Relaxed crystal structures

KSrFe4P4 (Cmmm), relaxed in r2SCAN:
{"group": "Cmmm", "cell": {"a": 5.465, "b": 12.703, "c": 5.281}, "sites": [["K", "2a", 0, 0, 0], ["Sr", "2c", 0.5, 0, 0.5], ["Fe", "8m", 0.25, 0.25, 0.2437], ["P", "4i", 0, 0.3529, 0], ["P", "4j", 0, 0.15, 0.5]]}

KCaRu4P4 (Cmmm), relaxed in r2SCAN:
{"group": "Cmmm", "cell": {"a": 5.682, "b": 11.177, "c": 5.683}, "sites": [["K", "2a", 0, 0, 0], ["Ca", "2c", 0.5, 0, 0.5], ["Ru", "8m", 0.25, 0.25, 0.2507], ["P", "4i", 0, 0.3509, 0], ["P", "4j", 0, 0.149, 0.5]]}

LiCaRu4P4 (Cmmm), relaxed in r2SCAN:
{"group": "Cmmm", "cell": {"a": 5.696, "b": 9.458, "c": 5.697}, "sites": [["Li", "2a", 0, 0, 0], ["Ca", "2c", 0.5, 0, 0.5], ["Ru", "8m", 0.25, 0.25, 0.2472], ["P", "4i", 0, 0.3727, 0], ["P", "4j", 0, 0.131, 0.5]]}

LiMgFe4P4 (Cmmm), relaxed in PBE:
{"group": "Cmmm", "cell": {"a": 5.339, "b": 9.04, "c": 5.337}, "sites": [["Li", "2a", 0, 0, 0], ["Mg", "2c", 0.5, 0, 0.5], ["Fe", "8m", 0.25, 0.25, 0.2504], ["P", "4i", 0, 0.3724, 0], ["P", "4j", 0, 0.1267, 0.5]]}

LiCaRu4As4 (P4mm), relaxed in r2SCAN:
{"group": "P4mm", "cell": {"a": 4.201, "c": 9.846}, "sites": [["Li", "1a", 0, 0, 0.75], ["Ca", "1b", 0.5, 0.5, 0.2341], ["Ru", "2c", 0.5, 0, -0.0179], ["Ru", "1a", 0, 0, 0.363], ["Ru", "1b", 0.5, 0.5, 0.6144], ["As", "2c", 0.5, 0, 0.4894], ["As", "1a", 0, 0, 0.1095], ["As", "1b", 0.5, 0.5, 0.8606]]}

LiMgFe4P4 (P-3m1), relaxed in r2SCAN:
{"group": "P-3m1", "cell": {"a": 3.787, "c": 12.703}, "sites": [["Li", "1a", 0, 0, 0], ["Mg", "1b", 0, 0, 0.5], ["Fe", "2d", "1/3", "2/3", 0.809], ["Fe", "2d", "1/3", "2/3", 0.3116], ["P", "2d", "1/3", "2/3", 0.1332], ["P", "2d", "1/3", "2/3", 0.6282]]}

KSrRu4P4 (Cmmm), relaxed in r2SCAN:
{"group": "Cmmm", "cell": {"a": 5.68, "b": 11.752, "c": 5.68}, "sites": [["K", "2a", 0, 0, 0], ["Sr", "2c", 0.5, 0, 0.5], ["Ru", "8m", 0.25, 0.25, 0.2498], ["P", "4i", 0, 0.3465, 0], ["P", "4j", 0, 0.1539, 0.5]]}

LiCaFe4P4 (Cmmm), relaxed in r2SCAN:
{"group": "Cmmm", "cell": {"a": 5.389, "b": 9.562, "c": 5.342}, "sites": [["Li", "2a", 0, 0, 0], ["Ca", "2c", 0.5, 0, 0.5], ["Fe", "8m", 0.25, 0.25, 0.2469], ["P", "4i", 0, 0.3687, 0], ["P", "4j", 0, 0.1279, 0.5]]}
